Relaxed structures: BaPbTi2O6

One point defect at a time was put into BaPbTi2O6: O vacancy (site 4 of 4); Ti vacancy; Pb-on-Ti antisite. The perfect cell has 30 atoms. Its lattice was held, and the atoms relaxed.

BaPbTi2O6 (Amm2), relaxed in PBEsol:
{"group": "Amm2", "cell": {"a": 3.914, "b": 7.848, "c": 8.218}, "sites": [["Ba", "2a", 0, 0, 0.0115], ["O", "2b", 0.5, 0, 0.2776], ["O", "2b", 0.5, 0, 0.7807], ["O", "4d", 0, 0.2431, 0.2789], ["O", "4e", 0.5, 0.249, 0.5308], ["Pb", "2a", 0, 0, 0.4756], ["Ti", "4e", 0.5, 0.2432, 0.7494]]}

A neutral O vacancy (site 4 of 4) in BaPbTi2O6 (Amm2), 30-atom cell, relaxed in PBEsol:
29
Lattice="-3.9142 -3.924 -4.1091 3.9142 -3.924 4.1091 -3.9142 0 8.2182" pbc="T T T"
O -1.961 -2.036 -0.197
Pb -3.599 -4.182 -0.078
Pb -0.226 -4.21 -0.128
O -0.043 -5.792 1.834
O -3.907 -5.81 1.852
O -5.922 -3.848 1.948
O -1.972 -3.856 2.002
Ti -1.903 -1.998 2.002
O -0.003 -1.886 1.963
O 1.934 -3.845 2.052
Ti -1.921 -5.987 2.188
O -1.969 -1.858 3.937
O -1.996 -5.856 3.995
Ba 0.011 -3.962 4.015
Ba -3.907 -3.905 3.996
O -5.901 -3.854 5.909
O 1.939 -3.855 5.876
O -1.984 -3.845 5.934
O -3.942 -1.85 5.91
Ti -1.905 -5.909 6.146
O -3.991 -5.817 6.064
O -0.014 -5.795 6.088
Ti -5.869 -2.032 6.121
Ti -1.905 -2.024 6.06
O -1.999 -5.785 8.027
O -1.971 -1.916 8.008
Pb 0.121 -4.119 8.227
Ti -1.943 -2.066 9.884
Ba -0.007 -3.943 12.184

A neutral O vacancy (site 4 of 4) in BaPbTi2O6 (Amm2), 30-atom cell, relaxed in r2SCAN:
29
Lattice="-3.9156 -3.9303 -4.2346 3.9156 -3.9303 4.2346 -3.9156 0 8.4692" pbc="T T T"
O -1.971 -2.07 -0.313
Pb -0.349 -4.236 -0.098
Pb -3.651 -4.156 0.049
O -3.921 -5.805 1.898
O -0.039 -5.802 1.856
O -5.931 -3.872 1.974
O -1.967 -3.854 2.026
O 0.002 -1.889 1.986
Ti -1.937 -5.996 2.242
Ti -1.921 -1.958 2.156
O -1.981 -5.893 4.029
O -1.947 -1.866 3.987
Ba 0.007 -3.971 4.142
Ba -3.891 -3.9 4.142
O -5.884 -3.854 6.035
O 1.937 -3.87 6.034
O -1.965 -3.863 6.094
O -3.908 -1.856 6.086
O -3.972 -5.852 6.179
O -0.006 -5.847 6.211
Ti -5.894 -2.05 6.321
Ti -1.892 -5.874 6.404
Ti -1.922 -2.05 6.384
O -1.983 -5.831 8.208
O -1.952 -1.928 8.253
Pb 0.209 -4.029 8.682
Ti -1.973 -2.06 10.21
O -1.964 -3.842 10.569
Ba -0.027 -3.949 12.57

A neutral Ti vacancy in BaPbTi2O6 (Amm2), 30-atom cell, relaxed in PBEsol:
29
Lattice="-3.9142 -3.924 -4.1091 3.9142 -3.924 4.1091 -3.9142 0 8.2182" pbc="T T T"
Pb -3.412 -4.22 -0.465
O -1.695 -2.241 -0.189
O -1.404 -5.389 0.096
Pb -0.114 -3.717 0.594
O 1.658 -4.038 1.871
O -0.146 -1.95 1.937
O 0.07 -6.014 2.131
O -1.892 -3.898 2.149
Ti -1.908 -5.948 2.152
O -5.779 -4.007 2.161
Ti -2.04 -1.838 2.161
O -1.812 -6.011 3.918
Ba -3.951 -3.946 3.993
Ba 0.046 -3.906 4.04
O -1.966 -1.804 3.988
O -3.775 -6.225 5.571
O -1.989 -4.016 5.666
O -5.856 -3.817 5.717
O -3.99 -1.627 5.71
O 1.963 -3.905 5.812
O 0.029 -5.914 5.934
Ti -1.897 -5.81 5.914
Ti -1.94 -1.835 5.917
O -0.01 -2.055 6.122
Ti -5.859 -2.112 6.175
O -2.395 -2.48 7.747
O -2.011 -5.552 7.882
Ba -3.91 -7.751 8.07
Pb -0.768 -3.79 8.515

A neutral Ti vacancy in BaPbTi2O6 (Amm2), 30-atom cell, relaxed in r2SCAN:
29
Lattice="-3.9156 -3.9303 -4.2346 3.9156 -3.9303 4.2346 -3.9156 0 8.4692" pbc="T T T"
Ti -1.934 -2.133 -2.06
Pb -3.414 -4.236 -0.468
O -1.667 -2.243 -0.224
O -1.362 -5.351 0.129
Pb -0.141 -3.664 0.649
O 1.62 -4.079 1.87
O -0.174 -1.929 1.994
O 0.058 -6.056 2.248
Ti -1.898 -5.953 2.248
O -5.8 -4.029 2.239
O -1.868 -3.891 2.235
Ti -2.072 -1.823 2.291
O -1.889 -6.027 4.009
Ba -3.978 -3.975 4.123
O -2.041 -1.775 4.107
Ba 0.067 -3.916 4.16
O -3.785 -6.261 5.75
O -1.989 -4.033 5.801
O -5.858 -3.816 5.914
O -4.012 -1.634 5.916
O 0.034 -5.953 6.024
O 1.936 -3.909 6.016
Ti -1.883 -5.819 6.08
Ti -1.92 -1.849 6.106
O -0.016 -2.013 6.192
O -1.892 -5.555 8.032
O -2.321 -2.502 7.969
Ba -3.902 -7.742 8.34
Pb -0.76 -3.83 8.836

A neutral Pb-on-Ti antisite in BaPbTi2O6 (Amm2), 30-atom cell, relaxed in PBEsol:
30
Lattice="-3.9142 -3.924 -4.1091 3.9142 -3.924 4.1091 -3.9142 0 8.2182" pbc="T T T"
Ti -1.957 -1.98 -2.028
O -1.974 -1.968 -0.228
O -1.94 -5.868 -0.047
Pb -0.106 -4.003 0.196
Pb -3.928 -3.932 0.229
O -0.005 -5.809 1.845
O -5.809 -3.931 1.813
O -0.133 -2.067 1.763
O -2.012 -3.92 1.881
Ti -1.963 -5.941 2.055
Ti -1.996 -1.9 2.065
O -1.927 -5.903 3.868
O -1.977 -1.941 3.889
Ba -3.886 -3.913 3.983
Ba -0.018 -3.925 4.031
O -5.866 -3.791 5.811
O -3.787 -5.989 5.87
O 0.005 -5.924 5.922
O -1.945 -3.915 5.896
O -3.893 -1.878 5.936
O 1.941 -3.937 5.956
O -0.011 -1.936 5.965
Pb -5.877 -5.84 6.081
Ti -1.961 -2.016 6.143
Ti -1.918 -5.809 6.172
O -1.97 -1.952 7.949
O -1.942 -5.859 7.955
Pb 0.116 -3.966 8.358
O -1.964 -4.011 10.016
Ba -0.013 -3.899 12.224

A neutral Pb-on-Ti antisite in BaPbTi2O6 (Amm2), 30-atom cell, relaxed in r2SCAN:
30
Lattice="-3.9156 -3.9303 -4.2346 3.9156 -3.9303 4.2346 -3.9156 0 8.4692" pbc="T T T"
Ti -1.961 -1.987 -2.072
O -1.974 -1.982 -0.294
O -1.951 -5.867 -0.081
Pb -3.923 -3.956 0.3
Pb -0.127 -4.01 0.257
O -0.13 -2.065 1.796
O -0.007 -5.81 1.88
O -5.818 -3.942 1.872
O -2.011 -3.922 1.913
Ti -1.965 -5.969 2.13
Ti -1.998 -1.895 2.156
O -1.94 -5.92 3.922
O -1.976 -1.936 3.951
Ba -3.878 -3.919 4.122
Ba -0.02 -3.933 4.163
O -3.79 -5.992 6.04
O -5.867 -3.798 5.957
O 0.003 -5.938 6.083
O -1.944 -3.918 6.071
O 1.939 -3.943 6.102
O -3.884 -1.88 6.115
O -0.018 -1.927 6.132
Pb -5.88 -5.838 6.294
Ti -1.914 -5.811 6.394
Ti -1.957 -2.035 6.403
O -1.937 -5.863 8.156
O -1.96 -1.963 8.192
Pb 0.129 -3.975 8.7
O -1.956 -4.009 10.323
Ba -0.018 -3.905 12.607
